Relaxed surfaces of U (Cmcm)

Miller indices refer to the conventional cell with roughly a = 2.8 Å, b = 5.8 Å, c = 4.9 Å. A slab's termination, or an adsorbate's site, needn't be the most stable one. Unless it was free, the lattice is the bulk crystal's, which may come from another functional.

A (110) slab (U8), relaxed in r2SCAN:
8
Lattice="3.2386 0 0 0 4.8425 0 0 0 23.3962" pbc="T T F"
U 1.541 3.632 7.793
U 2.593 1.211 8.247
U 0.433 3.632 10.137
U 1.471 1.211 10.609
U 2.349 3.632 12.787
U 0.148 1.211 13.259
U 1.226 3.632 15.15
U 2.279 1.211 15.604

A (110) slab with H added as an adsorbate (HU32), relaxed in r2SCAN with the first 16 atoms held:
33
Lattice="6.4772 4.8425 0 -6.4772 4.8425 0 0 0 23.3962" pbc="T T F"
U -1.697 3.632 6.543
U 1.541 3.632 6.543
U 4.78 3.632 6.543
U 1.541 8.474 6.543
U -0.645 1.211 6.997
U -3.884 6.053 6.997
U -0.645 6.053 6.997
U 2.593 6.053 6.997
U -2.806 3.632 8.887
U 0.433 3.632 8.887
U 3.672 3.632 8.887
U 0.433 8.474 8.887
U 1.471 1.211 9.359
U -1.768 6.053 9.359
U 1.471 6.053 9.359
U 4.71 6.053 9.359
U -4.137 3.625 11.537
U 2.332 3.64 11.547
U -0.9 8.477 11.525
U -0.908 3.636 11.554
U 0.138 1.214 12.029
U -3.119 6.07 12.008
U 0.129 6.069 12.006
U 3.388 6.063 12.041
U 4.461 3.637 13.904
U -2.022 3.699 13.912
U 1.196 3.671 13.908
U 1.226 8.487 13.899
U -0.907 1.126 14.366
U -4.203 6.028 14.354
U 2.241 6.001 14.378
U -0.972 6.059 14.356
H -2.543 2.203 15.526

A (110) slab with H added as an adsorbate (HU32), relaxed in r2SCAN with the first 16 atoms held:
33
Lattice="6.4772 4.8425 0 -6.4772 4.8425 0 0 0 23.3962" pbc="T T F"
U -1.697 3.632 6.543
U 1.541 3.632 6.543
U 4.78 3.632 6.543
U 1.541 8.474 6.543
U -0.645 1.211 6.997
U -3.884 6.053 6.997
U -0.645 6.053 6.997
U 2.593 6.053 6.997
U -2.806 3.632 8.887
U 0.433 3.632 8.887
U 3.672 3.632 8.887
U 0.433 8.474 8.887
U 1.471 1.211 9.359
U -1.768 6.053 9.359
U 1.471 6.053 9.359
U 4.71 6.053 9.359
U -4.14 3.632 11.54
U -0.912 3.632 11.518
U -0.894 8.474 11.548
U 2.338 3.632 11.564
U 0.145 1.214 12.013
U 0.145 6.05 12.013
U -3.1 6.053 12.029
U 3.377 6.053 12.029
U -2.014 3.632 13.896
U 1.134 3.632 13.892
U 4.519 3.632 13.902
U 1.231 8.474 13.927
U -0.955 1.211 14.356
U -4.198 6.024 14.377
U -0.955 6.053 14.356
U 2.279 6.082 14.377
H 2.779 3.632 15.326

A (110) slab with S added as an adsorbate (SU32), relaxed in r2SCAN with the first 16 atoms held:
33
Lattice="6.4772 4.8425 0 -6.4772 4.8425 0 0 0 23.3962" pbc="T T F"
U -1.697 3.632 6.543
U 1.541 3.632 6.543
U 4.78 3.632 6.543
U 1.541 8.474 6.543
U -0.645 1.211 6.997
U -3.884 6.053 6.997
U -0.645 6.053 6.997
U 2.593 6.053 6.997
U -2.806 3.632 8.887
U 0.433 3.632 8.887
U 3.672 3.632 8.887
U 0.433 8.474 8.887
U 1.471 1.211 9.359
U -1.768 6.053 9.359
U 1.471 6.053 9.359
U 4.71 6.053 9.359
U -0.886 3.635 11.531
U 2.33 3.634 11.546
U -0.925 8.477 11.511
U -4.153 3.634 11.602
U 0.135 1.219 11.99
U 0.135 6.049 11.992
U 3.365 6.058 12.049
U -3.111 6.053 12.051
U -1.898 3.631 13.874
U 1.232 3.634 13.937
U 4.458 3.635 13.897
U 1.064 8.477 13.878
U -0.934 1.191 14.346
U -0.931 6.084 14.347
U 2.262 6.015 14.414
U -4.217 6.096 14.414
S -3.701 3.638 15.91

A (110) slab with S added as an adsorbate (SU32), relaxed in r2SCAN with the first 16 atoms held:
33
Lattice="6.4772 4.8425 0 -6.4772 4.8425 0 0 0 23.3962" pbc="T T F"
U -1.697 3.632 6.543
U 1.541 3.632 6.543
U 4.78 3.632 6.543
U 1.541 8.474 6.543
U -0.645 1.211 6.997
U -3.884 6.053 6.997
U -0.645 6.053 6.997
U 2.593 6.053 6.997
U -2.806 3.632 8.887
U 0.433 3.632 8.887
U 3.672 3.632 8.887
U 0.433 8.474 8.887
U 1.471 1.211 9.359
U -1.768 6.053 9.359
U 1.471 6.053 9.359
U 4.71 6.053 9.359
U -4.15 3.625 11.549
U 2.337 3.637 11.525
U -0.893 8.474 11.513
U -0.923 3.64 11.553
U 0.11 1.213 12.022
U -3.129 6.074 11.989
U 0.143 6.075 12.02
U 3.379 6.069 12.056
U 1.159 3.64 13.885
U 4.479 3.637 13.88
U -2.01 3.74 13.927
U 1.263 8.532 13.937
U -4.212 6.046 14.342
U -0.964 6.088 14.346
U -0.881 1.089 14.398
U 2.266 5.877 14.401
S -2.692 2.369 16.134

A (110) slab (U32), relaxed in r2SCAN with the first 16 atoms held:
32
Lattice="6.4772 4.8425 0 -6.4772 4.8425 0 0 0 23.3962" pbc="T T F"
U -1.697 3.632 6.543
U 1.541 3.632 6.543
U 4.78 3.632 6.543
U 1.541 8.474 6.543
U -0.645 1.211 6.997
U -3.884 6.053 6.997
U -0.645 6.053 6.997
U 2.593 6.053 6.997
U -2.806 3.632 8.887
U 0.433 3.632 8.887
U 3.672 3.632 8.887
U 0.433 8.474 8.887
U 1.471 1.211 9.359
U -1.768 6.053 9.359
U 1.471 6.053 9.359
U 4.71 6.053 9.359
U -4.115 3.632 11.531
U -0.875 3.633 11.528
U 2.363 3.632 11.532
U -0.876 8.475 11.528
U 0.161 1.212 12.003
U -3.076 6.054 12.005
U 0.161 6.053 12.003
U 3.401 6.053 12.005
U -1.998 3.632 13.895
U 1.241 3.632 13.895
U 4.486 3.632 13.895
U 1.241 8.475 13.896
U -0.944 1.213 14.348
U -0.943 6.055 14.348
U -4.183 6.055 14.35
U 2.295 6.053 14.35
